Relaxed structures: P3121 Te(10-10) on P63/mmc YCuO2(11-20)

5 cells of Te(10-10) on 2 of YCuO2(11-20), with [0001] along [1-100]; the film is strained by +2.4% and +1.6% in the plane and −2.5% along its normal. The learned potential PET-MAD placed the film on the substrate, for up to three pairs of terminations. DFT then relaxed up to 6 Å on each side of the interface, with the rest of the substrate held and the rest of the film rigid, and the same atoms of each slab alone.

The interface (Cu44O88Te90Y44), relaxed in r2SCAN+rVV10:
266
Lattice="6.0948 0 0 0 22.6943 0 0 0 56" pbc="T T F"
O 4.213 1.042 7.607
O 4.219 4.618 7.617
O 1.883 6.714 7.609
O 1.874 10.29 7.62
O 4.213 12.389 7.607
O 4.219 15.966 7.617
O 1.883 18.061 7.609
O 1.874 21.637 7.62
Cu 4.247 2.83 7.713
Y 6.092 5.678 7.673
Cu 1.859 8.502 7.716
Y 6.092 11.343 7.676
Cu 4.247 14.178 7.713
Y 6.092 17.025 7.673
Cu 1.859 19.85 7.716
Y 6.092 22.69 7.676
Y 3.046 0 9.175
Y 3.046 5.668 9.176
Y 3.046 11.347 9.175
Y 3.046 17.015 9.176
O 0.992 1.038 9.273
Cu 0.941 2.837 9.314
O 0.99 4.637 9.273
O 5.099 6.71 9.274
Cu 5.145 8.509 9.318
O 5.1 10.308 9.278
O 0.992 12.386 9.273
Cu 0.941 14.185 9.314
O 0.99 15.984 9.273
O 5.099 18.057 9.274
Cu 5.145 19.857 9.318
O 5.1 21.655 9.278
O 4.061 1.022 11.021
Cu 4.072 2.836 11.007
O 4.062 4.65 11.024
O 2.033 6.694 11.021
Cu 2.027 8.509 11.005
O 2.033 10.323 11.023
O 4.061 12.369 11.021
Cu 4.072 14.184 11.007
O 4.062 15.997 11.024
O 2.033 18.041 11.021
Cu 2.027 19.856 11.005
O 2.033 21.671 11.023
Y 0 0.001 11.067
Y 6.094 5.674 11.067
Y 0 11.348 11.067
Y 6.094 17.021 11.067
Y 3.047 0 12.784
O 1.016 1.024 12.784
Cu 1.016 2.837 12.784
O 1.016 4.649 12.784
Y 3.047 5.674 12.784
O 5.079 6.698 12.784
Cu 5.079 8.51 12.784
O 5.079 10.323 12.784
Y 3.047 11.347 12.784
O 1.016 12.371 12.784
Cu 1.016 14.184 12.784
O 1.016 15.997 12.784
Y 3.047 17.021 12.784
O 5.079 18.045 12.784
Cu 5.079 19.858 12.784
O 5.079 21.67 12.784
Y 0 0 14.544
O 4.063 1.024 14.544
Cu 4.063 2.837 14.544
O 4.063 4.649 14.544
Y 0 5.674 14.544
O 2.032 6.698 14.544
Cu 2.032 8.51 14.544
O 2.032 10.323 14.544
Y 0 11.347 14.544
O 4.063 12.371 14.544
Cu 4.063 14.184 14.544
O 4.063 15.997 14.544
Y 0 17.021 14.544
O 2.032 18.045 14.544
Cu 2.032 19.858 14.544
O 2.032 21.67 14.544
Y 3.047 0 16.303
O 1.016 1.024 16.303
Cu 1.016 2.837 16.303
O 1.016 4.649 16.303
Y 3.047 5.674 16.303
O 5.079 6.698 16.303
Cu 5.079 8.51 16.303
O 5.079 10.323 16.303
Y 3.047 11.347 16.303
O 1.016 12.371 16.303
Cu 1.016 14.184 16.303
O 1.016 15.997 16.303
Y 3.047 17.021 16.303
O 5.079 18.045 16.303
Cu 5.079 19.858 16.303
O 5.079 21.67 16.303
Y 0 0 18.063
O 4.063 1.024 18.063
Cu 4.063 2.837 18.063
O 4.063 4.649 18.063
Y 0 5.674 18.063
O 2.032 6.698 18.063
Cu 2.032 8.51 18.063
O 2.032 10.323 18.063
Y 0 11.347 18.063
O 4.063 12.371 18.063
Cu 4.063 14.184 18.063
O 4.063 15.997 18.063
Y 0 17.021 18.063
O 2.032 18.045 18.063
Cu 2.032 19.858 18.063
O 2.032 21.67 18.063
Y 3.047 0 19.822
O 1.016 1.024 19.822
Cu 1.016 2.837 19.822
O 1.016 4.649 19.822
Y 3.047 5.674 19.822
O 5.079 6.698 19.822
Cu 5.079 8.51 19.822
O 5.079 10.323 19.822
Y 3.047 11.347 19.822
O 1.016 12.371 19.822
Cu 1.016 14.184 19.822
O 1.016 15.997 19.822
Y 3.047 17.021 19.822
O 5.079 18.045 19.822
Cu 5.079 19.858 19.822
O 5.079 21.67 19.822
Y 0.01 0.011 21.547
Y 0.015 17.019 21.55
O 4.076 1.032 21.569
Cu 4.081 2.839 21.58
O 4.053 4.648 21.569
Y 6.084 5.654 21.557
O 2.012 6.7 21.566
Cu 1.998 8.506 21.571
O 2.008 10.314 21.57
Y 6.081 11.363 21.561
O 4.045 12.37 21.584
Cu 4.069 14.183 21.593
O 4.077 15.993 21.58
O 2.042 18.055 21.574
Cu 2.027 19.867 21.595
O 2.039 21.678 21.585
O 1.018 1.062 23.328
Cu 0.929 2.862 23.322
O 5.067 6.753 23.303
Cu 5.124 8.541 23.336
O 0.996 12.391 23.343
Cu 0.998 14.185 23.297
O 1.053 15.977 23.32
O 5.148 18.06 23.338
Cu 5.18 19.855 23.297
O 5.109 21.649 23.312
Y 3.07 0.024 23.421
O 0.96 4.665 23.373
Y 3.022 5.664 23.401
O 5.104 10.332 23.366
Y 3.022 11.3 23.409
Y 3.079 17.063 23.418
O 4.225 4.634 24.888
O 1.916 6.77 24.936
O 4.149 12.43 24.878
O 4.24 15.977 24.948
Y 0.039 22.65 24.931
O 4.261 1.068 24.962
Cu 4.296 2.853 24.978
Y 6.069 5.797 24.978
O 1.859 10.325 25.021
Y 6.081 11.416 25.008
Cu 4.241 14.201 24.997
Y 0.052 17.023 24.957
O 1.932 18.077 24.99
Cu 1.913 19.859 24.968
O 1.94 21.642 24.962
Cu 1.78 8.547 25.063
Te 5.709 8.559 26.935
Te 5.508 13.678 27.397
Te 5.572 3.874 27.521
Te 5.332 18.318 27.755
Te 5.245 0.023 27.952
Te 3.501 7.244 28.339
Te 3.436 11.95 28.326
Te 3.328 16.436 28.494
Te 3.252 20.852 28.636
Te 3.282 2.616 28.66
Te 1.511 8.971 29.103
Te 1.514 13.612 29.483
Te 1.369 4.469 29.579
Te 1.417 18.147 29.64
Te 1.362 22.669 29.754
Te 5.482 2.312 31.342
Te 5.474 6.79 31.305
Te 5.499 11.305 31.3
Te 5.481 15.835 31.309
Te 5.471 20.426 31.347
Te 3.465 0.508 32.317
Te 3.465 5.047 32.317
Te 3.465 9.586 32.317
Te 3.465 14.125 32.317
Te 3.465 18.664 32.317
Te 1.445 2.248 33.321
Te 1.445 6.787 33.321
Te 1.445 11.326 33.321
Te 1.445 15.865 33.321
Te 1.445 20.404 33.321
Te 5.506 4.519 35.084
Te 5.506 9.058 35.084
Te 5.506 13.597 35.084
Te 5.506 18.136 35.084
Te 5.506 22.675 35.084
Te 3.465 2.778 36.09
Te 3.465 7.316 36.09
Te 3.465 11.855 36.09
Te 3.465 16.394 36.09
Te 3.465 20.933 36.09
Te 1.445 4.518 37.093
Te 1.445 9.056 37.093
Te 1.445 13.595 37.093
Te 1.445 18.134 37.093
Te 1.445 22.673 37.093
Te 5.506 2.25 38.856
Te 5.506 6.789 38.856
Te 5.506 11.327 38.856
Te 5.506 15.866 38.856
Te 5.506 20.405 38.856
Te 3.465 0.508 39.862
Te 3.465 5.047 39.862
Te 3.465 9.586 39.862
Te 3.465 14.125 39.862
Te 3.465 18.664 39.862
Te 1.445 2.248 40.866
Te 1.445 6.787 40.866
Te 1.445 11.326 40.866
Te 1.445 15.865 40.866
Te 1.445 20.404 40.866
Te 5.506 4.519 42.628
Te 5.506 9.058 42.628
Te 5.506 13.597 42.628
Te 5.506 18.136 42.628
Te 5.506 22.675 42.628
Te 3.465 2.778 43.634
Te 3.465 7.316 43.634
Te 3.465 11.855 43.634
Te 3.465 16.394 43.634
Te 3.465 20.933 43.634
Te 1.447 4.529 44.611
Te 1.447 9.068 44.611
Te 1.447 13.606 44.611
Te 1.447 18.145 44.611
Te 1.447 22.684 44.611
Te 5.511 2.259 46.425
Te 5.511 6.798 46.425
Te 5.511 11.337 46.425
Te 5.511 15.876 46.425
Te 5.511 20.415 46.425
Te 3.502 0.522 47.512
Te 3.502 5.061 47.512
Te 3.502 9.6 47.512
Te 3.502 14.139 47.512
Te 3.502 18.678 47.512
Te 1.457 2.176 48.387
Te 1.457 6.715 48.387
Te 1.457 11.254 48.387
Te 1.457 15.792 48.387
Te 1.457 20.331 48.387

The strained slab of P3121 Te(10-10) alone (Te90), relaxed in r2SCAN+rVV10:
90
Lattice="6.0948 0 0 0 22.6943 0 0 0 34.56" pbc="T T F"
Te 5.505 4.445 6.884
Te 5.506 8.984 6.884
Te 5.505 13.522 6.884
Te 5.506 18.061 6.884
Te 5.506 22.599 6.884
Te 3.471 2.774 7.8
Te 3.471 7.313 7.799
Te 3.471 11.852 7.8
Te 3.471 16.39 7.8
Te 3.471 20.929 7.8
Te 1.439 4.517 8.835
Te 1.438 9.056 8.835
Te 1.438 13.594 8.835
Te 1.438 18.133 8.835
Te 1.439 22.672 8.835
Te 5.508 2.251 10.64
Te 5.508 6.79 10.64
Te 5.508 11.328 10.64
Te 5.508 15.867 10.64
Te 5.508 20.406 10.64
Te 3.485 0.504 11.627
Te 3.485 5.043 11.627
Te 3.485 9.582 11.627
Te 3.485 14.121 11.627
Te 3.485 18.66 11.627
Te 1.465 2.244 12.631
Te 1.465 6.783 12.631
Te 1.465 11.322 12.631
Te 1.465 15.861 12.631
Te 1.465 20.4 12.631
Te 5.526 4.515 14.394
Te 5.526 9.054 14.394
Te 5.526 13.593 14.394
Te 5.526 18.132 14.394
Te 5.526 22.671 14.394
Te 3.485 2.774 15.4
Te 3.485 7.313 15.4
Te 3.485 11.852 15.4
Te 3.485 16.39 15.4
Te 3.485 20.929 15.4
Te 1.465 4.514 16.403
Te 1.465 9.053 16.403
Te 1.465 13.592 16.403
Te 1.465 18.131 16.403
Te 1.465 22.669 16.403
Te 5.526 2.246 18.166
Te 5.526 6.785 18.166
Te 5.526 11.324 18.166
Te 5.526 15.863 18.166
Te 5.526 20.401 18.166
Te 3.485 0.504 19.172
Te 3.485 5.043 19.172
Te 3.485 9.582 19.172
Te 3.485 14.121 19.172
Te 3.485 18.66 19.172
Te 1.465 2.244 20.176
Te 1.465 6.783 20.176
Te 1.465 11.322 20.176
Te 1.465 15.861 20.176
Te 1.465 20.4 20.176
Te 5.526 4.515 21.938
Te 5.526 9.054 21.938
Te 5.526 13.593 21.938
Te 5.526 18.132 21.938
Te 5.526 22.671 21.938
Te 3.485 2.774 22.944
Te 3.485 7.313 22.944
Te 3.485 11.852 22.944
Te 3.485 16.39 22.944
Te 3.485 20.929 22.944
Te 1.467 4.525 23.921
Te 1.467 9.064 23.921
Te 1.467 13.603 23.921
Te 1.467 18.142 23.921
Te 1.467 22.68 23.921
Te 5.531 2.255 25.735
Te 5.531 6.794 25.735
Te 5.531 11.333 25.735
Te 5.531 15.872 25.735
Te 5.531 20.411 25.735
Te 3.522 0.519 26.822
Te 3.522 5.058 26.822
Te 3.522 9.596 26.822
Te 3.522 14.135 26.822
Te 3.522 18.674 26.822
Te 1.477 2.172 27.698
Te 1.477 6.711 27.698
Te 1.477 11.25 27.698
Te 1.477 15.789 27.698
Te 1.477 20.328 27.698
